Relaxed point defects in NdBN3H3 (P63/m)

Each is one defect in a periodic cell, named by the atoms that it adds and removes. Nearby atoms may have rearranged, and its site needn't be the most stable one. Unless it was free, the lattice is the bulk crystal's, which may come from another functional.

One N vacancy (B16H48N47Nd16, charge +1), relaxed in r2SCAN:
127
Lattice="-5.3491 -9.2648 0 -10.6981 0 0 0 0 -13.9862" pbc="T T T"
Nd -10.98 -9.223 -13.931
Nd -8.297 -4.772 -13.905
H -8.404 -8.754 -12.637
H -4.205 -2.809 -12.619
H -11.467 -2.162 -12.644
H -14.136 -6.911 -12.462
N -3.896 -5.998 -12.494
H -5.745 -4.194 -12.527
B -2.678 -1.48 -12.482
N -1.226 -1.247 -12.522
N -3.589 -0.345 -12.454
N -3.195 -2.852 -12.444
B -5.311 -6.131 -12.346
N -6.25 -5.056 -12.287
H -9.642 -2.791 -12.299
H -5.8 -7.286 -12.235
N -8.627 -2.851 -12.176
N -8.908 -0.32 -12.18
N -11.25 -7.508 -12.114
N -11.565 -4.994 -12.108
B -8.035 -1.511 -12.116
H -12.261 -7.432 -11.97
B -10.681 -6.165 -12.025
H -6.136 -2.263 -12.008
N -6.592 -1.345 -11.983
H -13.707 -8.771 -11.892
N -9.236 -5.973 -11.899
H -11.03 -4.155 -11.86
H -8.752 -6.874 -11.82
Nd -2.879 -4.526 -10.569
Nd -7.86 -4.492 -10.386
Nd -10.72 -0.506 -10.401
Nd -5.063 -0.006 -10.44
H -4.613 -7.12 -9.298
N -14.836 -8.013 -9.126
H -11.848 -6.467 -9.106
H -7.618 -0.504 -9.139
B -13.39 -7.77 -9.022
N -12.864 -6.402 -8.978
H -10.356 -5.128 -9.014
N -12.094 -3.248 -8.994
N -12.468 -8.901 -8.92
N -7.11 -8.909 -8.851
H -6.389 -6.453 -8.873
H -1.861 -2.359 -8.785
B -7.978 -7.73 -8.704
N -7.403 -6.386 -8.747
N -9.809 -4.317 -8.709
B -10.661 -3.136 -8.714
N -4.434 -4.263 -8.611
N -4.782 -1.755 -8.635
H -2.323 -0.469 -8.618
N -9.419 -7.913 -8.507
H -9.874 -6.995 -8.477
B -5.334 -3.109 -8.542
N -10.085 -1.809 -8.484
H -3.769 -1.819 -8.492
H -4.952 -5.12 -8.388
N -6.782 -3.302 -8.423
H -7.221 -2.379 -8.341
H -9.089 -1.885 -8.262
Nd -13.113 -4.753 -7.066
Nd -5.21 -8.991 -7.019
Nd -10.929 -9.255 -6.946
Nd -8.134 -4.82 -6.884
H -11.453 -2.215 -5.81
H -8.391 -8.806 -5.6
H -4.235 -2.823 -5.641
N -1.229 -1.328 -5.614
N -3.903 -6.065 -5.516
H -5.634 -4.179 -5.486
N -3.224 -2.906 -5.491
B -2.671 -1.548 -5.504
H -14.147 -6.978 -5.417
N -3.565 -0.392 -5.363
B -5.343 -6.193 -5.282
H -9.601 -2.872 -5.332
N -8.581 -2.913 -5.251
N -11.251 -7.494 -5.175
N -6.175 -4.996 -5.192
B -8.05 -1.554 -5.159
N -8.95 -0.392 -5.204
N -5.954 -7.515 -5.14
H -12.267 -7.446 -5.051
N -11.616 -4.992 -5.057
H -6.964 -7.406 -5.01
B -10.707 -6.14 -5.032
H -6.132 -2.253 -5.028
N -6.605 -1.343 -5.015
H -13.757 -8.838 -4.91
N -9.256 -5.956 -4.906
H -8.832 -6.886 -4.817
H -11.107 -4.14 -4.8
Nd -3.007 -4.57 -3.594
Nd -0.273 -0.187 -3.588
Nd -10.501 -9.263 -3.44
Nd -7.854 -4.467 -3.395
H -4.672 -7.026 -2.241
H -7.72 -0.45 -2.191
N -14.902 -7.923 -2.077
H -11.884 -6.438 -2.108
H -10.436 -5.075 -2.11
B -13.454 -7.715 -1.994
N -12.893 -6.36 -1.952
N -12.203 -3.213 -2.023
H -1.956 -2.293 -1.986
N -12.556 -8.873 -1.909
N -9.907 -4.263 -1.781
B -10.759 -3.082 -1.847
H -6.479 -6.407 -1.72
N -7.501 -6.349 -1.703
H -9.125 -1.855 -1.729
N -10.144 -1.751 -1.714
N -7.165 -8.874 -1.634
B -8.055 -7.701 -1.616
H -9.964 -6.969 -1.554
N -4.499 -4.245 -1.571
N -4.852 -1.737 -1.643
N -9.506 -7.886 -1.514
B -5.4 -3.09 -1.516
H -3.836 -1.794 -1.524
N -6.85 -3.278 -1.375
H -5.012 -5.091 -1.304
H -7.279 -2.353 -1.261
H -2.38 -0.416 -1.343
Nd -15.812 -9.237 -0.151
Nd -13.104 -4.649 -0.115

One H vacancy (B16H47N48Nd16, charge -1), relaxed in r2SCAN:
127
Lattice="-5.3491 -9.2648 0 -10.6981 0 0 0 0 -13.9862" pbc="T T T"
Nd -11.181 -9.203 -13.893
Nd -8.106 -4.906 -13.877
H -8.505 -8.783 -12.785
H -9.59 -2.85 -12.635
N -8.86 -0.362 -12.571
H -14.146 -6.912 -12.46
H -4.227 -2.818 -12.464
H -11.494 -2.179 -12.477
N -1.255 -1.26 -12.486
N -3.654 -0.375 -12.524
N -3.889 -5.983 -12.423
B -2.701 -1.481 -12.437
B -5.334 -6.169 -12.254
H -5.676 -4.16 -12.311
N -8.611 -2.912 -12.335
N -3.222 -2.853 -12.265
B -8.055 -1.528 -12.308
N -5.89 -7.516 -12.243
N -6.218 -5.003 -12.101
N -11.253 -7.534 -12.02
H -6.89 -7.505 -12.03
B -10.707 -6.18 -11.957
N -11.601 -5.017 -11.993
H -6.16 -2.33 -12.029
N -6.607 -1.408 -11.987
H -12.268 -7.528 -11.876
N -9.256 -5.973 -11.892
H -8.8 -6.881 -11.751
H -11.053 -4.173 -11.8
Nd -10.424 -0.14 -10.737
Nd -2.925 -4.628 -10.497
Nd -5.068 -0.116 -10.466
Nd -7.983 -4.35 -10.399
H -6.435 -6.421 -9.17
H -1.842 -2.357 -9.071
H -7.616 -0.463 -9.125
N -7.087 -8.883 -8.985
H -11.752 -6.424 -8.993
N -12.424 -8.88 -8.941
N -14.759 -7.898 -8.947
B -13.311 -7.719 -8.898
H -4.523 -6.984 -8.948
N -7.417 -6.367 -8.882
N -12.11 -3.278 -8.945
H -2.294 -0.473 -8.894
B -7.967 -7.726 -8.823
N -12.75 -6.371 -8.777
B -10.669 -3.103 -8.758
N -10.064 -1.77 -8.778
H -10.362 -5.123 -8.717
N -9.405 -7.915 -8.572
H -9.866 -7.003 -8.645
N -9.812 -4.277 -8.545
N -4.41 -4.263 -8.468
B -5.311 -3.109 -8.464
H -9.073 -1.861 -8.533
N -4.767 -1.752 -8.531
N -6.762 -3.308 -8.421
H -4.95 -5.107 -8.257
H -7.205 -2.396 -8.27
H -3.762 -1.794 -8.337
Nd -5.334 -9.142 -7.177
Nd -13.059 -4.615 -6.996
Nd -10.911 -9.155 -6.938
Nd -7.996 -4.921 -6.907
H -8.35 -8.813 -5.679
H -14.129 -6.916 -5.582
H -9.534 -2.863 -5.624
N -3.88 -6.002 -5.476
H -4.259 -2.827 -5.48
H -11.477 -2.305 -5.537
N -1.234 -1.387 -5.546
N -3.558 -0.381 -5.468
N -8.537 -2.911 -5.391
B -2.683 -1.551 -5.443
N -8.904 -0.398 -5.399
N -5.926 -7.514 -5.316
B -5.318 -6.183 -5.281
N -3.256 -2.891 -5.291
B -8.005 -1.549 -5.282
H -13.721 -8.815 -5.18
H -5.637 -4.162 -5.222
H -6.922 -7.425 -5.094
H -6.101 -2.253 -5.1
N -11.236 -7.51 -5.047
B -10.7 -6.152 -4.975
N -9.248 -5.955 -4.958
N -6.176 -5.015 -5.045
N -6.569 -1.343 -5.046
N -11.608 -5.003 -4.95
H -12.237 -7.481 -4.834
H -8.806 -6.87 -4.825
H -11.073 -4.158 -4.727
Nd -0.121 -0.149 -3.631
Nd -2.994 -4.654 -3.501
Nd -8.009 -4.369 -3.4
Nd -5.05 -0.061 -3.402
H -7.699 -0.444 -2.334
N -12.509 -8.881 -2.065
N -14.845 -7.883 -2.122
H -4.599 -6.963 -2.107
H -6.544 -6.454 -2.089
N -7.278 -8.885 -1.991
B -13.395 -7.72 -2.004
H -11.821 -6.444 -1.976
N -12.19 -3.272 -1.974
H -1.954 -2.359 -2.032
N -7.541 -6.365 -1.871
B -8.123 -7.708 -1.773
N -12.827 -6.383 -1.796
H -10.421 -5.097 -1.808
B -10.748 -3.083 -1.801
N -10.158 -1.745 -1.823
H -2.427 -0.453 -1.665
N -9.879 -4.252 -1.606
H -9.158 -1.817 -1.61
N -9.553 -7.878 -1.484
H -10.004 -6.959 -1.457
N -4.472 -4.244 -1.465
B -5.387 -3.097 -1.463
N -4.865 -1.732 -1.523
N -6.836 -3.313 -1.428
H -5.01 -5.09 -1.251
H -7.296 -2.404 -1.301
H -3.872 -1.752 -1.27
Nd -15.872 -9.087 -0.099
Nd -13.108 -4.622 0

One interstitial N atom (B16H48N49Nd16, charge -1), relaxed in r2SCAN:
129
Lattice="-5.3491 -9.2648 0 -10.6981 0 0 0 0 -13.9862" pbc="T T T"
Nd -8.276 -4.653 -13.857
Nd -5.675 -0.109 -13.927
H -14.091 -6.89 -12.686
H -11.391 -2.28 -12.703
H -8.352 -8.82 -12.567
N -3.852 -5.98 -12.581
H -5.658 -4.162 -12.625
N -1.159 -1.374 -12.597
H -6.873 -7.452 -12.502
N -5.86 -7.509 -12.371
B -5.299 -6.163 -12.44
B -2.594 -1.555 -12.385
N -6.181 -4.993 -12.334
N -3.177 -2.9 -12.299
H -4.197 -2.803 -12.294
H -12.213 -7.465 -12.208
N -11.524 -5.02 -12.166
N -3.465 -0.389 -12.193
N -11.195 -7.531 -12.132
B -10.639 -6.187 -12.051
N -8.577 -2.905 -12.073
H -9.594 -2.848 -11.966
N -9.193 -5.992 -11.883
H -11.016 -4.181 -11.874
H -6.123 -2.276 -11.857
B -8.037 -1.545 -11.934
N -6.583 -1.359 -11.851
N -8.949 -0.411 -11.88
H -8.734 -6.907 -11.831
H -13.759 -8.835 -11.657
Nd -2.908 -4.728 -10.596
Nd -0.341 -0.046 -10.617
Nd -10.464 -9.181 -10.404
Nd -7.727 -4.582 -10.369
N -14.873 -7.866 -9.078
H -4.626 -6.948 -9.136
H -10.338 -5.078 -9.132
N -12.169 -3.277 -9.075
H -1.929 -2.362 -9.148
H -7.73 -0.433 -9.129
H -9.164 -1.783 -8.97
B -13.429 -7.703 -8.902
B -10.724 -3.081 -8.932
N -12.565 -8.883 -8.782
H -11.819 -6.459 -8.831
N -12.839 -6.365 -8.806
N -9.829 -4.241 -8.834
N -10.179 -1.73 -8.847
N -4.492 -4.245 -8.669
N -7.5 -6.365 -8.593
B -5.371 -3.077 -8.551
H -3.794 -1.793 -8.624
N -4.816 -1.73 -8.635
N -7.168 -8.873 -8.543
B -8.061 -7.718 -8.497
H -6.483 -6.444 -8.499
N -9.512 -7.901 -8.381
H -5.006 -5.079 -8.367
N -6.817 -3.263 -8.38
H -9.963 -6.982 -8.331
H -7.28 -2.348 -8.342
H -2.337 -0.443 -8.252
Nd -15.753 -9.207 -7.106
Nd -13.116 -4.543 -7.085
Nd -8.297 -4.666 -6.871
Nd -5.626 -0.084 -6.887
H -8.322 -8.841 -5.728
H -14.118 -6.911 -5.655
N -3.875 -5.993 -5.588
H -5.689 -4.177 -5.62
H -11.412 -2.306 -5.646
N -1.177 -1.392 -5.615
B -2.619 -1.568 -5.452
H -6.9 -7.458 -5.448
N -5.882 -7.528 -5.364
B -5.321 -6.18 -5.441
H -4.216 -2.825 -5.353
N -3.491 -0.389 -5.384
N -6.207 -5.015 -5.338
N -3.195 -2.906 -5.324
N -11.526 -5.033 -5.181
H -12.215 -7.491 -5.066
N -11.194 -7.547 -5.135
B -10.643 -6.197 -5.059
N -8.526 -2.891 -5.094
N -8.85 -0.384 -5.143
H -9.545 -2.806 -5.021
B -7.962 -1.539 -5.022
H -8.731 -6.917 -4.853
N -9.199 -6.005 -4.897
H -11.02 -4.197 -4.872
N -6.515 -1.351 -4.861
H -13.707 -8.807 -4.828
H -6.065 -2.267 -4.754
Nd -2.903 -4.76 -3.574
Nd -0.289 -0.052 -3.581
Nd -10.295 -9.195 -3.405
Nd -7.734 -4.593 -3.365
H -7.728 -0.435 -2.552
H -4.663 -6.922 -2.442
N -14.954 -7.828 -2.197
H -1.904 -2.341 -2.187
N -12.56 -8.952 -2.076
H -10.345 -5.07 -2.099
N -12.145 -3.256 -2.109
B -10.701 -3.061 -1.944
H -9.114 -1.785 -1.881
N -10.135 -1.715 -1.867
B -13.519 -7.713 -1.754
H -11.86 -6.485 -1.82
N -12.876 -6.346 -1.802
N -9.822 -4.233 -1.824
N -7.241 -8.899 -1.71
N -4.486 -4.256 -1.677
N -4.773 -1.749 -1.696
N -7.499 -6.374 -1.6
B -5.358 -3.085 -1.582
H -3.756 -1.844 -1.638
B -8.09 -7.715 -1.55
H -6.482 -6.488 -1.526
N -9.542 -7.877 -1.402
H -4.983 -5.095 -1.364
N -6.806 -3.247 -1.408
H -7.256 -2.326 -1.378
H -9.987 -6.963 -1.279
H -2.37 -0.451 -1.324
N -13.167 -8.79 -0.66
Nd -15.585 -9.143 -0.115
Nd -13.084 -4.542 -0.107

One interstitial N atom (B16H48N49Nd16, charge -3), relaxed in r2SCAN:
129
Lattice="-5.3491 -9.2648 0 -10.6981 0 0 0 0 -13.9862" pbc="T T T"
Nd -13.301 -5.329 -13.983
Nd -7.77 -4.746 -13.958
H -8.381 -8.844 -12.788
H -4.264 -2.888 -12.715
H -11.536 -2.28 -12.651
H -9.599 -2.85 -12.488
H -11.026 -4.198 -12.389
N -8.588 -2.944 -12.368
H -6.095 -2.234 -12.397
B -2.727 -1.558 -12.382
N -3.574 -0.363 -12.421
N -9.187 -6.012 -12.272
N -3.329 -2.894 -12.308
N -1.268 -1.426 -12.294
H -6.897 -7.476 -12.243
N -5.876 -7.471 -12.203
H -8.759 -6.941 -12.214
B -8.043 -1.602 -12.174
N -6.603 -1.367 -12.203
B -10.627 -6.197 -12.085
N -11.531 -5.042 -12.107
B -5.357 -6.119 -11.974
N -8.938 -0.478 -11.961
N -11.171 -7.522 -11.868
N -6.263 -4.971 -11.943
H -13.706 -8.908 -11.845
H -14.195 -6.86 -11.755
N -3.924 -5.933 -11.82
H -12.177 -7.425 -11.71
H -5.705 -4.137 -11.738
Nd -8.263 -4.542 -10.462
Nd -2.627 -4.322 -10.49
Nd -5.103 -0.204 -10.535
Nd -0.212 -0.155 -10.544
H -4.52 -6.952 -9.159
H -7.753 -0.442 -9.221
H -11.779 -6.461 -9.149
N -12.506 -8.91 -8.98
H -6.505 -6.464 -9.001
N -14.822 -7.867 -8.926
B -13.363 -7.72 -8.95
N -12.765 -6.381 -8.889
N -7.513 -6.38 -8.842
N -6.78 -3.289 -8.818
H -7.218 -2.362 -8.815
N -7.185 -8.88 -8.665
B -8.078 -7.726 -8.715
H -9.99 -7.021 -8.736
H -4.983 -5.122 -8.746
N -9.52 -7.926 -8.648
N -4.447 -4.27 -8.564
B -5.333 -3.11 -8.64
N -10.134 -1.702 -8.621
N -9.781 -4.216 -8.466
N -12.121 -3.26 -8.51
B -10.676 -3.055 -8.519
N -4.785 -1.765 -8.533
H -9.117 -1.737 -8.521
H -1.869 -2.354 -8.352
H -2.395 -0.444 -8.449
H -10.344 -5.059 -8.309
H -3.808 -1.838 -8.241
Nd -10.98 -9.15 -6.985
Nd -5.24 -9.015 -6.987
Nd -7.772 -4.705 -6.959
Nd -13.305 -4.891 -6.928
H -8.349 -8.801 -5.759
H -4.256 -2.821 -5.714
H -11.505 -2.256 -5.725
H -9.559 -2.8 -5.595
N -3.572 -0.361 -5.56
N -3.257 -2.879 -5.496
B -2.693 -1.53 -5.545
N -1.239 -1.349 -5.533
H -8.827 -6.883 -5.39
N -8.564 -2.892 -5.375
N -9.239 -5.947 -5.336
B -7.995 -1.547 -5.265
N -8.882 -0.388 -5.303
N -11.257 -7.453 -5.181
B -10.689 -6.112 -5.184
N -3.952 -5.986 -5.155
N -5.984 -7.507 -5.122
B -5.396 -6.166 -5.07
H -11.003 -4.082 -5.128
H -6.095 -2.282 -5.132
N -6.549 -1.366 -5.137
H -13.709 -8.83 -4.994
N -6.264 -4.989 -4.977
N -11.557 -4.939 -5.042
H -6.982 -7.448 -4.911
H -14.191 -6.867 -4.912
H -12.207 -7.414 -4.802
H -5.671 -4.165 -4.846
Nd -8.268 -4.539 -3.455
Nd -2.743 -4.312 -3.37
Nd -0.178 -0.25 -3.435
Nd -5.044 -0.129 -3.427
H -4.397 -7.131 -2.832
H -7.646 -0.258 -2.795
H -11.947 -6.458 -2.742
N -12.394 -8.872 -2.284
N -14.833 -7.971 -2.312
N -12.835 -6.296 -2.26
H -6.522 -6.504 -2.065
N -7.525 -6.383 -1.891
H -7.16 -2.374 -1.89
B -13.358 -7.71 -1.779
N -6.781 -3.326 -1.827
N -7.209 -8.881 -1.729
B -8.1 -7.722 -1.718
H -10.017 -6.98 -1.652
N -4.74 -1.858 -1.665
N -9.551 -7.89 -1.584
H -5.027 -5.243 -1.643
N -12.087 -3.221 -1.605
B -5.329 -3.191 -1.648
N -10.037 -1.706 -1.575
N -4.486 -4.386 -1.485
N -9.774 -4.231 -1.471
B -10.638 -3.046 -1.525
H -9.02 -1.776 -1.48
H -10.384 -5.054 -1.416
H -2.368 -0.424 -1.364
H -1.837 -2.345 -1.327
H -3.801 -1.893 -1.265
N -13.382 -7.713 -0.19
Nd -15.488 -8.821 -0.068
Nd -11.319 -8.974 -0.039

One interstitial H atom (B16H49N48Nd16, charge +1), loosely relaxed in r2SCAN:
129
Lattice="-5.3491 -9.2648 0 -10.6981 0 0 0 0 -13.9862" pbc="T T T"
Nd -8.279 -4.533 -13.888
Nd -5.78 -0.551 -13.829
H -8.51 -8.846 -12.655
H -12.274 -7.542 -12.684
H -5.745 -4.194 -12.655
H -11.502 -2.228 -12.576
N -11.269 -7.661 -12.517
H -14.173 -6.92 -12.453
N -3.939 -6.008 -12.538
N -1.281 -1.32 -12.527
B -5.382 -6.188 -12.362
N -6.279 -5.029 -12.393
B -2.723 -1.557 -12.421
N -3.673 -0.435 -12.413
B -10.708 -6.317 -12.289
N -11.581 -5.142 -12.28
N -3.239 -2.923 -12.313
H -6.939 -7.512 -12.172
H -8.783 -7.035 -12.166
H -4.26 -2.888 -12.219
N -5.915 -7.533 -12.131
N -9.267 -6.137 -12.068
N -8.892 -0.454 -12.102
H -11.026 -4.332 -11.983
N -8.658 -2.98 -11.969
H -9.675 -2.898 -11.891
B -8.068 -1.648 -11.921
H -13.693 -8.898 -11.822
N -6.617 -1.496 -11.76
H -6.184 -2.381 -11.483
Nd -2.831 -4.75 -10.592
Nd -0.212 -0.161 -10.488
Nd -10.556 -9.062 -10.447
Nd -7.814 -4.819 -10.397
H -10.373 -5.123 -9.154
H -4.589 -7.031 -9.129
N -12.13 -3.281 -9.07
N -14.814 -7.935 -9.023
H -1.883 -2.361 -9.042
H -3.789 -1.815 -8.962
H -7.662 -0.47 -8.966
B -13.374 -7.733 -8.859
N -9.816 -4.304 -8.889
B -10.684 -3.122 -8.887
N -4.809 -1.742 -8.875
N -12.805 -6.384 -8.815
N -12.481 -8.89 -8.734
H -11.788 -6.463 -8.714
N -4.459 -4.255 -8.743
B -5.357 -3.097 -8.726
H -7.264 -2.394 -8.694
H -9.099 -1.856 -8.711
N -10.119 -1.788 -8.675
N -7.122 -8.915 -8.586
N -6.801 -3.298 -8.559
B -8.018 -7.76 -8.494
N -7.473 -6.403 -8.48
H -4.992 -5.091 -8.477
N -9.471 -7.954 -8.45
H -6.457 -6.455 -8.352
H -9.918 -7.049 -8.272
H -2.299 -0.498 -8.347
Nd -13.19 -4.542 -7.104
Nd -15.79 -9.169 -7.006
Nd -8.264 -4.57 -6.913
Nd -5.442 -0.213 -6.945
H -5.671 -4.165 -5.703
H -11.456 -2.256 -5.644
H -12.204 -7.421 -5.524
H -14.137 -6.907 -5.522
N -3.885 -5.984 -5.54
N -1.21 -1.345 -5.515
H -8.358 -8.789 -5.399
N -11.194 -7.496 -5.366
B -5.336 -6.157 -5.4
N -6.215 -4.981 -5.403
H -6.917 -7.426 -5.335
N -3.223 -2.883 -5.339
B -2.651 -1.535 -5.341
N -5.9 -7.499 -5.236
B -10.65 -6.15 -5.161
N -11.535 -4.984 -5.228
H -4.241 -2.815 -5.24
N -3.531 -0.374 -5.161
N -8.56 -2.836 -5.091
H -8.733 -6.86 -4.956
H -9.579 -2.781 -5.014
B -8.02 -1.481 -4.994
N -8.925 -0.336 -5.012
N -9.216 -5.958 -4.892
H -11.014 -4.155 -4.927
N -6.569 -1.283 -4.885
H -13.756 -8.754 -4.759
H -6.101 -2.193 -4.807
Nd -2.828 -4.7 -3.609
Nd -0.276 -0.072 -3.517
Nd -10.624 -9.019 -3.446
Nd -7.719 -4.521 -3.437
H -10.341 -4.99 -2.297
H -4.597 -6.965 -2.145
N -14.856 -7.883 -2.027
N -12.146 -3.247 -2.021
H -1.911 -2.334 -1.957
H -3.755 -1.734 -1.997
H -7.761 -0.423 -2.032
B -13.413 -7.704 -1.863
N -9.795 -4.207 -1.923
B -10.7 -3.051 -1.879
N -12.831 -6.365 -1.827
N -4.504 -4.19 -1.766
H -9.147 -1.745 -1.75
N -4.765 -1.66 -1.848
N -12.547 -8.885 -1.731
H -11.821 -6.444 -1.682
B -5.336 -2.995 -1.68
N -10.167 -1.703 -1.682
H -9.797 -6.678 -1.632
N -7.371 -6.259 -1.637
H -6.35 -6.329 -1.626
H -7.246 -2.222 -1.602
N -7.178 -8.796 -1.516
B -7.921 -7.574 -1.515
H -5.052 -5 -1.462
N -9.453 -7.612 -1.391
N -6.776 -3.104 -1.375
H -2.435 -0.316 -1.268
H -9.718 -7.671 -0.399
Nd -13.228 -4.55 -0.106
Nd -15.822 -9.119 0

One interstitial H atom (B16H49N48Nd16, charge -1), relaxed in r2SCAN:
129
Lattice="-5.3491 -9.2648 0 -10.6981 0 0 0 0 -13.9862" pbc="T T T"
Nd -13.29 -5.134 -13.962
Nd -7.932 -4.904 -13.906
H -13.458 -7.627 -13.795
H -8.461 -8.806 -12.802
H -11.476 -2.155 -12.817
H -4.179 -2.892 -12.711
H -9.58 -2.859 -12.603
N -1.233 -1.268 -12.58
B -2.682 -1.518 -12.549
N -3.624 -0.388 -12.536
N -8.578 -2.947 -12.419
N -3.188 -2.897 -12.449
H -6.085 -2.255 -12.367
H -6.921 -7.511 -12.182
N -5.898 -7.493 -12.22
B -8.027 -1.607 -12.244
N -6.582 -1.384 -12.162
N -11.594 -5.049 -12.063
H -11.074 -4.169 -12.137
N -8.927 -0.467 -12.144
H -13.711 -8.889 -12.01
B -10.671 -6.185 -12.003
B -5.386 -6.13 -12.044
N -9.225 -5.981 -12.023
N -3.952 -5.916 -11.961
N -6.289 -4.984 -11.996
N -11.202 -7.541 -11.95
H -8.775 -6.888 -11.864
H -14.2 -6.833 -11.92
H -5.722 -4.134 -11.925
H -12.214 -7.478 -11.821
Nd -0.152 -0.212 -10.585
Nd -2.756 -4.361 -10.476
Nd -5.09 -0.169 -10.509
Nd -8.138 -4.389 -10.41
H -4.533 -6.983 -9.264
H -7.705 -0.466 -9.254
H -11.798 -6.458 -9.154
N -14.827 -7.9 -9.051
H -6.495 -6.446 -9.111
N -12.491 -8.91 -9.012
B -13.369 -7.734 -9.008
N -12.789 -6.388 -8.903
N -7.49 -6.371 -8.881
N -7.181 -8.886 -8.793
B -8.059 -7.714 -8.769
H -9.968 -6.998 -8.731
N -10.11 -1.704 -8.653
N -9.501 -7.903 -8.623
N -6.777 -3.302 -8.569
N -12.125 -3.229 -8.638
B -10.677 -3.05 -8.58
H -2.393 -0.444 -8.562
H -10.389 -5.068 -8.491
H -4.975 -5.132 -8.515
N -4.426 -4.267 -8.527
N -9.806 -4.225 -8.494
B -5.326 -3.115 -8.538
H -7.218 -2.383 -8.465
H -1.874 -2.32 -8.494
N -4.775 -1.758 -8.545
H -9.1 -1.744 -8.491
H -3.788 -1.814 -8.281
Nd -5.257 -8.983 -7.073
Nd -10.984 -9.135 -6.997
Nd -13.216 -4.841 -6.96
Nd -7.924 -4.856 -6.914
H -8.381 -8.775 -5.765
H -11.5 -2.234 -5.777
H -9.561 -2.81 -5.663
H -4.243 -2.812 -5.695
N -1.236 -1.327 -5.58
N -3.25 -2.861 -5.451
B -2.688 -1.51 -5.542
N -3.578 -0.347 -5.538
N -8.575 -2.887 -5.4
N -8.887 -0.373 -5.361
B -8.009 -1.543 -5.294
N -3.922 -5.981 -5.228
H -6.111 -2.278 -5.191
H -13.694 -8.809 -5.101
N -11.26 -7.493 -5.094
N -5.946 -7.514 -5.143
H -14.163 -6.88 -5.05
B -5.368 -6.167 -5.116
B -10.702 -6.139 -5.052
N -9.251 -5.959 -5.075
N -6.565 -1.363 -5.115
H -8.818 -6.883 -4.99
N -11.59 -4.972 -5.011
N -6.24 -4.995 -5.021
H -5.655 -4.155 -5.045
H -11.024 -4.118 -4.966
H -6.945 -7.456 -4.929
H -12.242 -7.443 -4.813
Nd -10.815 -0.276 -3.56
Nd -5.055 -0.137 -3.484
Nd -8.122 -4.399 -3.416
Nd -2.818 -4.37 -3.444
H -4.548 -7.047 -2.489
H -11.81 -6.408 -2.418
H -7.644 -0.477 -2.382
N -14.8 -7.939 -2.254
N -12.456 -8.9 -2.151
B -13.35 -7.736 -2.172
H -6.487 -6.452 -2.166
N -12.8 -6.378 -2.162
N -7.482 -6.378 -1.936
N -7.105 -8.875 -1.793
B -8.017 -7.73 -1.769
H -9.923 -7.008 -1.712
N -9.467 -7.918 -1.588
N -12.137 -3.322 -1.634
N -6.79 -3.325 -1.569
B -10.691 -3.111 -1.58
N -10.108 -1.758 -1.633
N -4.802 -1.771 -1.582
H -5.038 -5.153 -1.492
H -10.382 -5.117 -1.529
N -9.8 -4.273 -1.529
N -4.455 -4.308 -1.491
B -5.341 -3.132 -1.533
H -7.225 -2.402 -1.472
H -9.097 -1.844 -1.484
H -2.256 -0.442 -1.467
H -1.911 -2.451 -1.377
H -3.828 -1.783 -1.269
Nd -15.688 -8.939 -0.087
Nd -11.106 -9.049 -0.002
